Relaxed structures from a DFT study of Ge on S's site in free-standing monolayer GeS (puckered)

They can include metastable forms and reference structures, such as a clean host or a free molecule. Learned potentials proposed many of the starting structures, and made any amorphous part.

A slab (Ge51S49, charge -1, net moment 1 μB), relaxed in HSE06:
100
Lattice="17.7165 0 0 0 23.2662 0 0 0 19" pbc="T T F"
Ge 7.093 18.469 8.014
Ge 10.625 18.469 8.014
Ge 0.001 23.11 8.003
Ge 7.111 23.173 8.041
Ge 10.607 23.173 8.041
Ge 0 18.612 8.078
Ge 3.564 18.582 8.102
Ge 14.153 18.583 8.102
Ge 3.594 23.198 8.055
Ge 14.122 23.198 8.055
Ge 0 13.902 8.172
Ge 3.527 13.9 8.165
Ge 7.076 13.895 8.156
Ge 10.641 13.895 8.156
Ge 14.19 13.9 8.165
S 1.83 21.536 8.177
S 15.887 21.537 8.177
Ge 3.477 4.565 8.326
Ge 7.054 4.617 8.257
Ge 10.662 4.617 8.256
Ge 14.239 4.566 8.326
Ge 0 9.217 8.293
Ge 3.519 9.225 8.279
Ge 7.079 9.245 8.256
Ge 10.638 9.245 8.256
Ge 14.198 9.225 8.279
S 8.859 16.849 8.335
S 8.859 21.544 8.304
S 5.355 21.557 8.295
S 12.362 21.557 8.296
Ge 0.001 4.479 8.408
S 5.306 16.897 8.364
S 12.412 16.898 8.364
S 1.762 16.996 8.405
S 15.955 16.996 8.405
S 5.301 3 8.546
S 8.858 3.034 8.484
S 12.415 3 8.546
S 1.763 12.296 8.51
S 5.297 12.296 8.492
S 8.859 12.296 8.479
S 12.42 12.296 8.492
S 15.954 12.296 8.51
S 1.762 7.623 8.636
S 5.309 7.649 8.593
S 12.408 7.65 8.592
S 15.955 7.624 8.636
S 8.858 7.652 8.582
S 1.783 2.928 8.747
S 15.934 2.93 8.743
S 7.128 0.571 10.348
S 10.589 0.571 10.348
S 7.102 19.204 10.284
S 10.615 19.204 10.285
S 0 19.431 10.337
Ge 0.001 0.42 10.438
S 3.647 0.461 10.393
S 14.07 0.461 10.392
S 7.08 14.644 10.429
S 10.638 14.644 10.429
S 0 14.686 10.436
S 3.529 14.681 10.432
S 14.188 14.681 10.432
S 3.552 19.313 10.36
S 14.166 19.313 10.361
S 3.54 10.011 10.55
S 7.085 10.021 10.529
S 10.632 10.021 10.528
S 14.177 10.011 10.549
Ge 1.725 21.092 10.495
Ge 15.994 21.093 10.494
S 3.557 5.319 10.61
S 7.086 5.308 10.56
S 10.631 5.308 10.56
S 14.16 5.319 10.61
S 0 10.012 10.563
Ge 5.349 20.849 10.603
Ge 8.859 20.807 10.594
Ge 12.369 20.849 10.604
Ge 8.858 2.175 10.726
S 0 5.294 10.677
Ge 1.769 16.308 10.697
Ge 5.318 16.286 10.673
Ge 8.859 16.259 10.658
Ge 12.4 16.286 10.673
Ge 15.949 16.308 10.697
Ge 5.316 2.099 10.78
Ge 12.401 2.099 10.78
Ge 1.77 11.624 10.816
Ge 5.31 11.627 10.797
Ge 8.858 11.635 10.784
Ge 12.407 11.627 10.797
Ge 15.947 11.624 10.816
Ge 1.773 6.898 10.936
Ge 5.319 6.917 10.885
Ge 8.858 6.904 10.869
Ge 12.398 6.917 10.884
Ge 15.943 6.898 10.936
Ge 1.891 1.997 10.997
Ge 15.827 1.998 10.994

A slab (Ge51S49, charge -2), relaxed in HSE06:
100
Lattice="17.7165 0 0 0 23.2662 0 0 0 19" pbc="T T F"
Ge 0 23.047 7.873
Ge 7.099 18.358 8.194
Ge 10.619 18.358 8.194
Ge 3.59 23.091 8.212
Ge 7.091 23.105 8.2
Ge 10.626 23.105 8.2
Ge 14.126 23.091 8.213
Ge 7.057 4.64 8.404
Ge 10.66 4.64 8.405
Ge 7.073 13.889 8.43
Ge 10.644 13.889 8.43
Ge 3.586 18.569 8.373
Ge 14.131 18.569 8.373
Ge 0 4.471 8.548
Ge 3.471 4.566 8.476
Ge 14.246 4.566 8.477
Ge 3.509 9.276 8.535
Ge 7.069 9.304 8.506
Ge 10.649 9.304 8.506
Ge 14.208 9.275 8.536
Ge 3.509 13.934 8.469
Ge 14.208 13.934 8.469
Ge 0 13.951 8.502
S 8.859 16.741 8.545
Ge 0 18.73 8.45
S 1.832 21.495 8.487
S 5.367 21.484 8.496
S 8.858 21.507 8.464
S 12.35 21.484 8.496
S 15.885 21.495 8.486
S 8.859 3.056 8.616
Ge 0 9.265 8.557
S 5.324 16.79 8.551
S 12.393 16.79 8.552
S 5.31 3.022 8.675
S 12.407 3.022 8.676
S 8.859 12.266 8.733
S 1.73 17.039 8.703
S 15.987 17.039 8.703
S 5.301 7.692 8.801
S 8.859 7.71 8.785
S 12.416 7.692 8.802
S 1.751 12.322 8.819
S 5.27 12.307 8.768
S 12.448 12.307 8.768
S 15.967 12.321 8.819
S 1.783 2.925 8.867
S 15.934 2.925 8.869
S 1.759 7.66 8.851
S 15.958 7.66 8.852
Ge 0 0.293 10.314
S 7.131 19.132 10.447
S 10.586 19.132 10.447
S 3.672 0.475 10.52
S 14.045 0.475 10.521
S 7.128 0.58 10.488
S 10.588 0.58 10.489
S 3.629 19.191 10.601
S 14.089 19.193 10.601
S 7.089 5.318 10.714
S 10.628 5.318 10.715
S 7.078 14.606 10.693
S 10.639 14.606 10.693
S 3.525 14.721 10.722
S 14.192 14.721 10.722
S 0 19.526 10.721
Ge 8.858 20.738 10.747
S 0 5.278 10.828
S 3.556 5.305 10.768
S 14.162 5.305 10.77
S 0.001 10.01 10.842
S 3.533 10.011 10.818
S 7.076 10.026 10.789
S 10.641 10.026 10.789
S 14.184 10.01 10.819
S 0 14.729 10.751
Ge 5.347 20.736 10.811
Ge 12.369 20.737 10.811
Ge 5.325 2.112 10.909
Ge 12.392 2.111 10.91
Ge 8.858 2.172 10.854
Ge 8.859 16.217 10.884
Ge 5.334 16.325 10.878
Ge 12.383 16.324 10.878
Ge 1.591 21.317 10.866
Ge 16.124 21.315 10.866
Ge 8.858 6.909 11.049
Ge 8.859 11.646 11.031
Ge 1.773 16.37 10.983
Ge 15.944 16.37 10.984
Ge 1.817 1.887 11.076
Ge 15.901 1.887 11.077
Ge 1.77 6.87 11.127
Ge 5.312 6.904 11.07
Ge 12.405 6.904 11.071
Ge 15.947 6.87 11.127
Ge 1.767 11.626 11.105
Ge 5.3 11.636 11.062
Ge 12.417 11.636 11.062
Ge 15.95 11.626 11.105

A slab (Ge51S49, charge -2), relaxed in HSE06:
100
Lattice="17.7165 0 0 0 23.2662 0 0 0 19" pbc="T T F"
Ge 17.71 23.074 7.881
Ge 7.101 18.378 8.164
Ge 10.622 18.382 8.166
Ge 3.584 23.111 8.219
Ge 7.077 23.124 8.204
Ge 10.615 23.137 8.197
Ge 14.127 23.121 8.21
Ge 3.587 18.584 8.348
Ge 14.132 18.586 8.331
Ge 10.661 4.648 8.41
Ge 7.055 4.651 8.408
Ge 7.078 13.906 8.39
Ge 10.646 13.897 8.387
Ge 14.206 13.94 8.423
Ge 3.511 13.954 8.429
Ge 0.002 18.751 8.417
Ge 3.472 4.585 8.477
Ge 14.251 4.57 8.487
Ge 0 9.27 8.53
Ge 3.511 9.282 8.508
Ge 7.07 9.309 8.479
Ge 10.649 9.305 8.48
Ge 14.207 9.278 8.509
Ge -0.001 13.965 8.457
S 5.329 16.805 8.511
S 8.865 16.763 8.51
S 12.398 16.815 8.522
S 1.822 21.521 8.494
S 5.357 21.498 8.496
S 8.852 21.531 8.453
S 12.344 21.516 8.475
S 15.877 21.509 8.455
S 8.856 3.067 8.625
Ge 17.71 4.484 8.552
S 5.307 3.037 8.684
S 12.407 3.031 8.689
S 5.272 12.326 8.729
S 8.862 12.279 8.693
S 12.447 12.314 8.727
S 1.727 17.054 8.661
S 15.984 17.06 8.664
S 1.76 7.669 8.835
S 5.302 7.701 8.787
S 8.858 7.715 8.77
S 12.416 7.695 8.788
S 15.959 7.666 8.837
S 1.752 12.34 8.778
S 15.966 12.332 8.775
S 1.783 2.947 8.865
S 15.936 2.933 8.894
Ge 17.711 0.298 10.328
S 7.132 19.14 10.422
S 10.589 19.151 10.422
S 3.665 0.489 10.528
S 14.043 0.477 10.528
S 7.121 0.59 10.496
S 10.583 0.588 10.492
S 3.628 19.173 10.582
S 14.092 19.226 10.562
S 7.088 5.336 10.716
S 10.627 5.334 10.717
S 7.083 14.623 10.652
S 10.643 14.618 10.65
S 3.525 14.742 10.682
S 14.193 14.727 10.677
S 17.714 14.745 10.707
S 17.708 19.528 10.693
Ge 8.853 20.749 10.73
S 0.002 5.301 10.83
S 3.555 5.326 10.77
S 14.162 5.324 10.775
S 0.002 10.032 10.809
S 3.534 10.035 10.785
S 7.077 10.049 10.756
S 10.641 10.044 10.758
S 14.185 10.029 10.787
Ge 8.862 16.231 10.847
Ge 5.335 16.346 10.839
Ge 12.386 16.327 10.845
Ge 5.334 20.728 10.804
Ge 12.361 20.764 10.784
Ge 16.082 21.274 10.832
Ge 5.319 2.124 10.917
Ge 12.391 2.114 10.919
Ge 8.853 2.181 10.862
Ge 1.771 16.389 10.942
Ge 15.942 16.38 10.943
Ge 1.56 21.348 10.873
Ge 8.858 6.929 11.04
Ge 5.301 11.661 11.024
Ge 8.861 11.666 10.994
Ge 12.418 11.654 11.025
Ge 1.809 1.904 11.073
Ge 15.896 1.884 11.102
Ge 1.771 6.895 11.117
Ge 5.311 6.926 11.061
Ge 12.405 6.924 11.062
Ge 15.948 6.893 11.119
Ge 15.95 11.648 11.065
Ge 1.767 11.651 11.066

A slab (Ge51S49, charge +2), relaxed in r2SCAN+rVV10:
100
Lattice="17.6653 0 0 0 23.0312 0 0 0 19" pbc="T T F"
S 1.886 21.284 7.802
Ge 0.034 22.902 7.76
Ge 3.633 0.05 8.04
Ge 14.029 0.163 8.009
Ge 17.66 18.165 8.035
S 15.803 21.436 7.955
Ge 7.122 0.032 8.199
Ge 10.539 0.049 8.171
Ge 14.092 4.67 8.321
Ge 3.562 18.333 8.273
S 15.939 3.036 8.408
Ge 0.126 4.618 8.401
Ge 6.98 4.641 8.432
Ge 10.513 4.686 8.373
Ge 7.096 18.407 8.391
Ge 10.639 18.438 8.419
Ge 14.158 18.415 8.357
S 5.337 21.455 8.443
S 12.32 3.052 8.508
Ge 3.416 4.502 8.529
Ge -0.001 13.707 8.51
Ge 3.552 13.733 8.54
S 8.843 21.425 8.541
S 12.371 21.539 8.474
S 8.77 3.041 8.618
Ge 10.615 9.097 8.608
Ge 14.125 9.119 8.566
Ge 0 9.169 8.569
Ge 3.548 9.205 8.575
Ge 7.058 9.172 8.585
Ge 14.121 13.735 8.56
Ge 7.093 13.772 8.591
Ge 10.619 13.774 8.598
S 5.233 2.954 8.67
S 1.797 16.742 8.659
S 15.873 16.755 8.689
S 15.901 7.519 8.841
S 5.303 16.826 8.813
S 8.875 16.845 8.819
S 1.66 2.842 8.899
S 12.395 7.442 8.883
S 8.817 7.526 8.869
S 1.786 7.586 8.852
S 5.287 7.559 8.859
S 1.776 12.135 8.882
S 15.889 12.133 8.885
S 5.33 12.166 8.927
S 8.858 12.174 8.948
S 12.36 12.15 8.936
S 12.426 16.88 8.864
Ge 1.699 20.824 10.031
S -0.001 19.296 10.234
Ge 16.065 20.997 10.194
Ge 0.294 22.912 10.334
S 3.443 0.464 10.45
S 14.215 0.806 10.36
S 7.05 0.649 10.537
S 10.57 0.714 10.49
S 3.417 19.398 10.55
S 7.05 19.252 10.642
S 14.31 19.497 10.62
Ge 15.739 2.62 10.67
S 14.213 4.997 10.729
S 10.577 5.149 10.748
S 0.014 5.217 10.731
S 10.686 19.302 10.667
Ge 12.303 2.319 10.797
S 3.511 5.198 10.819
S 7.021 5.177 10.777
S 0.009 14.509 10.795
S 3.525 14.527 10.829
Ge 5.326 20.935 10.807
Ge 12.394 21.003 10.838
Ge 5.208 2.137 10.912
Ge 8.784 2.297 10.904
S 7.072 9.827 10.903
S 10.613 9.778 10.911
S 14.136 9.8 10.873
S 17.662 9.823 10.883
S 3.541 9.853 10.897
S 14.163 14.529 10.852
S 7.082 14.572 10.878
S 10.628 14.574 10.884
Ge 8.85 20.861 10.899
Ge 1.758 16.127 11.029
Ge 12.385 6.668 11.135
Ge 1.773 6.834 11.133
Ge 5.279 6.81 11.146
Ge 15.899 6.759 11.111
Ge 5.288 16.144 11.14
Ge 15.928 16.129 11.05
Ge 8.857 16.194 11.148
Ge 1.702 1.989 11.162
Ge 8.799 6.77 11.151
Ge 1.761 11.447 11.199
Ge 8.854 11.411 11.24
Ge 12.374 11.402 11.227
Ge 15.891 11.424 11.195
Ge 5.315 11.453 11.232
Ge 12.412 16.151 11.181

A slab (Ge51S49, charge +2), relaxed in rev-vdW-DF2:
100
Lattice="18.3517 0 0 0 21.881 0 0 0 19" pbc="T T F"
Ge 18.103 21.87 7.676
Ge 14.562 0.032 7.945
S 16.524 2.88 8.004
Ge 14.611 4.519 8.036
Ge 10.942 0.035 8.112
Ge 10.979 4.445 8.128
Ge 14.703 8.749 8.142
Ge 14.682 13.113 8.135
Ge 14.686 17.492 8.124
Ge 0.121 4.408 8.228
Ge 7.31 8.691 8.225
Ge 0.006 8.766 8.221
Ge 11.045 8.761 8.197
Ge 0.016 13.087 8.172
Ge 3.682 13.087 8.221
Ge 7.331 13.094 8.201
Ge 10.982 13.109 8.162
Ge 0.046 17.452 8.166
Ge 10.996 17.534 8.172
Ge 7.302 17.567 8.238
S 16.444 20.243 8.16
Ge 7.325 0.063 8.274
S 12.826 2.804 8.254
Ge 7.405 4.5 8.295
Ge 3.664 8.735 8.251
Ge 3.619 17.523 8.262
S 12.811 20.283 8.332
S 9.192 7.123 8.436
S 12.885 7.083 8.423
S 16.532 7.094 8.428
S 9.158 11.431 8.438
S 12.828 11.492 8.4
S 16.519 11.471 8.418
S 12.847 15.89 8.436
S 16.546 15.871 8.402
Ge 3.757 0.298 8.482
S 9.176 2.803 8.474
Ge 3.751 4.519 8.525
S 5.429 6.968 8.501
S 1.841 7.129 8.537
S 1.849 11.443 8.466
S 5.52 11.454 8.497
S 1.849 15.823 8.477
S 5.447 15.927 8.497
S 9.141 15.932 8.466
S 9.124 20.274 8.456
S 5.526 2.886 8.635
S 5.428 20.374 8.611
S 1.633 2.523 8.925
S 1.682 20.753 8.884
Ge 0.45 0.683 10.136
S 14.731 0.673 10.297
Ge 16.486 2.28 10.272
S 11.059 0.588 10.469
S 14.78 4.756 10.457
S 11.068 4.939 10.521
S 14.673 9.313 10.5
S 18.339 13.637 10.543
S 10.993 13.677 10.526
S 14.677 13.669 10.501
S 11.047 18.125 10.533
S 18.31 18.059 10.53
S 14.75 18.172 10.484
S 7.422 0.62 10.642
Ge 12.839 2.289 10.621
S 18.315 4.967 10.577
S 7.333 9.212 10.58
S 3.678 9.281 10.612
S 11.043 9.276 10.564
S 18.325 9.297 10.581
S 3.671 13.639 10.591
S 7.337 13.699 10.558
S 3.592 18.105 10.646
S 7.317 18.103 10.61
Ge 16.549 19.797 10.564
S 7.415 5.02 10.666
Ge 12.857 19.78 10.723
Ge 9.27 2.236 10.838
S 3.655 4.97 10.842
Ge 12.927 6.49 10.768
Ge 9.268 6.645 10.824
Ge 16.481 6.558 10.791
Ge 1.822 10.929 10.837
Ge 9.186 10.886 10.803
Ge 12.867 10.958 10.771
Ge 16.491 10.954 10.794
Ge 1.824 15.251 10.844
Ge 9.171 15.333 10.822
Ge 12.838 15.299 10.791
Ge 16.514 15.285 10.782
Ge 9.185 19.737 10.829
S 3.879 0.728 10.878
Ge 1.771 6.645 10.911
Ge 5.566 6.647 10.91
Ge 5.519 10.907 10.861
Ge 5.491 15.299 10.856
Ge 5.496 19.73 10.948
Ge 5.731 2.344 11.019
Ge 1.751 19.569 11.124
Ge 2.12 2.305 11.324

A slab (Ge51S49, charge +1, net moment 1 μB), relaxed in rev-vdW-DF2:
100
Lattice="18.3517 0 0 0 21.881 0 0 0 19" pbc="T T F"
Ge 0.01 21.731 7.729
Ge 14.661 0.055 7.96
Ge 0.02 17.439 8.003
Ge 7.366 0.029 8.126
Ge 11 0.046 8.058
Ge 10.969 4.446 8.129
Ge 14.618 4.539 8.097
Ge 0.012 13.097 8.132
Ge 14.68 13.101 8.125
Ge 3.686 17.505 8.113
Ge 7.36 17.506 8.117
Ge 11.035 17.507 8.097
Ge 14.698 17.498 8.075
S 1.892 20.213 8.145
S 16.507 20.224 8.078
Ge 3.716 0.065 8.171
S 16.491 2.887 8.204
Ge 7.311 4.444 8.238
Ge 3.653 8.744 8.229
Ge 7.299 8.717 8.191
Ge 0.008 8.757 8.209
Ge 10.989 8.766 8.188
Ge 14.687 8.762 8.161
Ge 3.682 13.109 8.162
Ge 7.337 13.127 8.18
Ge 11.004 13.116 8.152
S 12.833 2.818 8.277
Ge 0.076 4.389 8.276
S 1.861 15.847 8.337
S 16.519 15.845 8.315
S 9.188 20.266 8.336
S 12.865 20.302 8.275
S 9.147 2.795 8.391
Ge 3.585 4.305 8.429
S 9.153 7.105 8.428
S 12.838 7.126 8.411
S 16.524 7.108 8.439
S 1.847 11.468 8.423
S 5.516 11.481 8.448
S 9.166 11.476 8.418
S 12.834 11.47 8.395
S 16.522 11.469 8.397
S 5.513 15.874 8.392
S 9.201 15.874 8.376
S 12.874 15.875 8.379
S 5.516 20.282 8.371
S 5.461 2.775 8.528
S 5.454 7.048 8.451
S 1.834 7.118 8.512
S 1.633 2.52 8.884
Ge 0.255 0.714 10.194
S 14.72 0.612 10.339
S 18.349 18.09 10.342
S 11.045 0.587 10.419
S 11.071 18.107 10.445
S 14.769 18.169 10.431
Ge 16.603 19.796 10.441
S 7.402 0.541 10.501
Ge 16.498 2.218 10.457
S 11.017 4.923 10.513
S 14.679 4.898 10.499
S 7.325 9.27 10.549
S 14.674 9.312 10.52
S 0.002 13.686 10.484
S 3.672 13.697 10.517
S 7.354 13.716 10.536
S 11.024 13.691 10.51
S 14.692 13.679 10.483
S 3.628 18.12 10.476
S 7.37 18.067 10.47
Ge 1.786 19.754 10.505
S 3.784 0.443 10.61
Ge 12.852 2.249 10.625
S 7.34 4.94 10.602
S 18.294 4.944 10.612
S 3.672 9.31 10.584
S 11.005 9.295 10.55
S 18.341 9.317 10.562
Ge 9.213 2.212 10.74
S 3.647 4.947 10.711
Ge 1.836 15.33 10.716
Ge 12.863 15.32 10.741
Ge 16.523 15.325 10.694
Ge 9.197 15.351 10.747
Ge 5.529 19.706 10.735
Ge 9.21 19.716 10.704
Ge 12.887 19.77 10.654
Ge 5.514 6.599 10.832
Ge 9.189 6.577 10.797
Ge 12.845 6.558 10.768
Ge 16.471 6.588 10.804
Ge 5.513 10.941 10.811
Ge 9.164 10.925 10.781
Ge 1.83 10.958 10.794
Ge 12.843 10.951 10.762
Ge 16.503 10.961 10.77
Ge 5.51 15.344 10.758
Ge 5.577 2.118 10.872
Ge 1.79 6.599 10.878
Ge 2.103 2.069 11.271

A slab (Ge51S49), relaxed in rev-vdW-DF2:
100
Lattice="18.3517 0 0 0 21.881 0 0 0 19" pbc="T T F"
Ge 0.003 21.731 7.88
Ge 3.727 0.048 8.124
Ge 14.626 0.051 8.12
Ge 0.001 17.436 8.052
S 1.873 20.195 8.094
S 16.483 20.199 8.09
Ge 7.365 0.014 8.166
Ge 10.986 0.015 8.164
Ge 3.67 17.507 8.183
Ge 7.342 17.472 8.167
Ge 11.013 17.474 8.168
Ge 14.685 17.51 8.184
Ge 7.315 4.412 8.32
Ge 11.032 4.412 8.317
Ge 7.337 8.743 8.332
Ge 11.01 8.746 8.332
Ge 0 13.091 8.259
Ge 3.669 13.102 8.267
Ge 7.332 13.136 8.286
Ge 11.02 13.134 8.286
Ge 14.683 13.101 8.266
Ge 3.6 4.364 8.411
Ge 14.743 4.373 8.401
Ge 0 8.729 8.371
Ge 3.653 8.737 8.357
Ge 14.697 8.739 8.355
S 1.844 15.847 8.403
S 9.178 15.827 8.431
S 16.508 15.848 8.403
S 9.176 20.235 8.388
S 5.526 20.254 8.354
S 12.828 20.256 8.351
S 5.477 2.757 8.541
S 9.174 2.783 8.489
S 12.871 2.759 8.535
Ge 0.001 4.335 8.482
S 1.835 11.467 8.546
S 5.507 11.48 8.55
S 9.176 11.511 8.542
S 12.845 11.478 8.548
S 16.517 11.466 8.546
S 5.485 15.86 8.461
S 12.87 15.863 8.463
S 1.829 7.099 8.649
S 5.5 7.109 8.586
S 9.174 7.1 8.583
S 12.848 7.114 8.584
S 16.522 7.1 8.646
S 1.797 2.693 8.79
S 16.545 2.704 8.773
Ge 0.002 0.537 10.347
S 0 18.137 10.37
Ge 1.736 19.851 10.434
Ge 16.622 19.854 10.429
S 3.739 0.386 10.526
S 14.616 0.39 10.52
S 7.367 0.51 10.537
S 10.986 0.511 10.535
S 7.335 18.047 10.505
S 11.021 18.051 10.505
S 3.598 18.165 10.528
S 14.759 18.173 10.53
S 0 13.712 10.598
S 3.656 13.718 10.611
S 7.331 13.732 10.634
S 11.023 13.73 10.634
S 14.696 13.716 10.611
S 3.687 4.935 10.743
S 7.334 4.896 10.688
S 11.016 4.897 10.686
S 14.661 4.938 10.736
S 0 9.324 10.717
S 3.676 9.323 10.707
S 7.347 9.321 10.684
S 11.003 9.322 10.684
S 14.675 9.322 10.705
Ge 5.498 19.725 10.733
Ge 12.856 19.732 10.731
Ge 9.176 2.166 10.824
S 18.349 4.921 10.813
Ge 1.828 15.362 10.783
Ge 5.49 15.367 10.829
Ge 9.177 15.378 10.811
Ge 12.863 15.366 10.831
Ge 16.524 15.361 10.783
Ge 9.177 19.676 10.751
Ge 5.502 2.074 10.862
Ge 12.852 2.077 10.857
Ge 9.175 6.527 10.938
Ge 5.514 6.563 10.948
Ge 12.835 6.565 10.946
Ge 1.838 10.964 10.918
Ge 5.513 10.962 10.913
Ge 9.175 10.966 10.904
Ge 12.838 10.962 10.912
Ge 16.513 10.963 10.918
Ge 1.841 6.561 11.014
Ge 16.507 6.563 11.011
Ge 1.975 1.983 11.12
Ge 16.38 1.996 11.102

A slab (Ge51S49, charge -1, net moment 1 μB), relaxed in rev-vdW-DF2:
100
Lattice="18.3517 0 0 0 21.881 0 0 0 19" pbc="T T F"
Ge 0.001 21.774 7.99
Ge 3.721 0.001 8.11
Ge 14.631 0.001 8.11
Ge 7.349 17.422 8.052
Ge 11.002 17.421 8.052
Ge 0 17.534 8.086
Ge 3.687 17.527 8.137
Ge 14.664 17.527 8.138
Ge 7.358 21.872 8.107
Ge 10.994 21.872 8.107
Ge 7.314 4.408 8.231
Ge 11.037 4.408 8.231
Ge 7.332 8.777 8.239
Ge 11.019 8.777 8.238
Ge 0 13.132 8.194
Ge 3.651 13.127 8.183
Ge 7.325 13.125 8.176
Ge 11.027 13.126 8.177
Ge 14.7 13.128 8.183
S 1.887 20.191 8.173
S 16.465 20.191 8.173
Ge 3.608 4.354 8.293
Ge 14.743 4.354 8.293
Ge 0 8.733 8.281
Ge 3.641 8.75 8.266
Ge 14.711 8.75 8.266
S 5.51 15.811 8.318
S 9.176 15.767 8.301
S 12.841 15.81 8.317
S 1.827 15.895 8.347
S 16.525 15.896 8.347
S 5.545 20.222 8.303
S 9.176 20.224 8.309
S 12.807 20.221 8.303
S 9.176 2.79 8.412
Ge 0 4.281 8.382
S 5.476 11.486 8.438
S 9.176 11.491 8.417
S 12.876 11.487 8.438
S 5.493 2.756 8.463
S 12.859 2.756 8.463
S 1.821 7.102 8.545
S 5.498 7.141 8.486
S 9.176 7.141 8.48
S 12.854 7.142 8.486
S 16.531 7.103 8.545
S 1.823 11.49 8.461
S 16.529 11.49 8.461
S 1.839 2.689 8.672
S 16.513 2.689 8.671
S 7.365 17.983 10.394
S 10.987 17.983 10.394
S 0.001 18.163 10.423
Ge 0 0.377 10.485
S 3.763 0.396 10.497
S 14.589 0.396 10.497
S 7.375 0.512 10.47
S 10.977 0.512 10.47
S 0 13.741 10.527
S 3.653 13.741 10.521
S 7.329 13.693 10.517
S 11.023 13.693 10.517
S 14.699 13.742 10.521
S 3.692 18.057 10.467
S 14.66 18.056 10.468
Ge 1.722 19.892 10.539
Ge 16.634 19.894 10.539
S 3.691 4.948 10.632
S 7.338 4.934 10.59
S 11.013 4.934 10.59
S 14.66 4.949 10.632
S 0 9.336 10.628
S 3.662 9.333 10.614
S 14.689 9.334 10.614
S 7.338 9.352 10.587
S 11.014 9.352 10.587
Ge 9.176 2.161 10.746
S 0 4.903 10.712
Ge 9.176 15.328 10.685
Ge 1.834 15.396 10.712
Ge 5.5 15.383 10.692
Ge 12.852 15.384 10.692
Ge 16.518 15.397 10.711
Ge 5.517 19.634 10.67
Ge 9.176 19.618 10.656
Ge 12.836 19.633 10.67
Ge 5.507 2.082 10.789
Ge 12.845 2.081 10.789
Ge 5.505 6.582 10.842
Ge 9.176 6.563 10.83
Ge 12.847 6.582 10.841
Ge 1.832 10.978 10.825
Ge 5.497 10.983 10.801
Ge 9.176 11.001 10.78
Ge 12.854 10.983 10.801
Ge 16.52 10.978 10.824
Ge 1.836 6.545 10.905
Ge 16.516 6.546 10.905
Ge 1.931 1.975 11.01
Ge 16.42 1.976 11.009

A slab (Ge51S49, charge -2), relaxed in rev-vdW-DF2:
100
Lattice="18.3517 0 0 0 21.881 0 0 0 19" pbc="T T F"
Ge -0.002 21.703 7.907
Ge 7.316 13.129 8.222
Ge 11.032 13.124 8.219
Ge 7.352 17.387 8.157
Ge 10.997 17.388 8.156
Ge 7.31 4.386 8.307
Ge 11.034 4.387 8.307
Ge 14.719 8.749 8.303
Ge 18.35 8.734 8.325
Ge 3.627 8.751 8.303
Ge 7.318 8.797 8.271
Ge 11.027 8.796 8.27
Ge 3.632 13.177 8.265
Ge 14.715 13.17 8.261
Ge 18.348 13.192 8.296
Ge 3.677 17.558 8.304
Ge 14.668 17.557 8.296
Ge 18.348 17.651 8.341
Ge 3.683 21.793 8.3
Ge 7.334 21.836 8.267
Ge 11.007 21.84 8.265
Ge 14.662 21.8 8.297
Ge 18.348 4.227 8.449
Ge 3.604 4.321 8.365
Ge 14.745 4.319 8.365
S 9.174 11.462 8.412
S 9.175 15.728 8.377
S 5.528 15.774 8.371
S 12.82 15.775 8.373
S 9.172 2.775 8.52
S 5.484 7.148 8.519
S 12.862 7.146 8.518
S 9.172 7.169 8.501
S 1.809 11.527 8.517
S 5.441 11.506 8.459
S 12.905 11.5 8.457
S 16.537 11.523 8.515
S 1.8 15.949 8.508
S 16.544 15.949 8.507
S 5.551 20.172 8.491
S 9.172 20.212 8.455
S 12.793 20.18 8.485
S 5.499 2.743 8.572
S 12.847 2.744 8.57
S 1.811 7.099 8.58
S 16.538 7.099 8.58
S 1.881 20.158 8.581
S 16.462 20.157 8.567
S 1.848 2.659 8.765
S 16.499 2.657 8.769
Ge 18.347 0.291 10.387
S 7.392 17.919 10.511
S 10.958 17.923 10.509
S 7.372 0.521 10.619
S 10.972 0.522 10.617
S 7.34 4.977 10.648
S 11.005 4.977 10.648
S 3.648 9.341 10.643
S 14.698 9.338 10.643
S 7.322 9.37 10.61
S 11.023 9.368 10.61
S 7.328 13.629 10.562
S 11.021 13.626 10.56
S 3.65 13.749 10.608
S 14.695 13.743 10.603
S 18.347 13.745 10.634
S 3.769 17.925 10.629
S 14.581 17.938 10.622
S 3.784 0.421 10.654
S 14.561 0.42 10.653
S 3.684 4.96 10.693
S 14.663 4.96 10.692
S 18.35 9.344 10.668
Ge 5.496 15.398 10.746
Ge 12.848 15.387 10.746
S 18.344 18.149 10.717
S 18.35 4.908 10.766
Ge 5.483 11.001 10.817
Ge 9.173 11.028 10.774
Ge 12.863 10.997 10.816
Ge 9.174 15.242 10.754
Ge 1.834 15.41 10.849
Ge 16.509 15.406 10.848
Ge 5.521 19.525 10.844
Ge 12.824 19.535 10.838
Ge 9.174 19.561 10.785
Ge 5.507 2.106 10.911
Ge 12.838 2.107 10.909
Ge 9.171 2.164 10.861
Ge 1.827 6.551 10.941
Ge 5.491 6.608 10.876
Ge 9.173 6.614 10.855
Ge 12.855 6.607 10.875
Ge 16.521 6.55 10.941
Ge 1.825 10.989 10.867
Ge 16.521 10.987 10.865
Ge 1.6 19.978 10.983
Ge 16.726 19.966 10.968
Ge 1.864 1.908 11.088
Ge 16.48 1.908 11.093
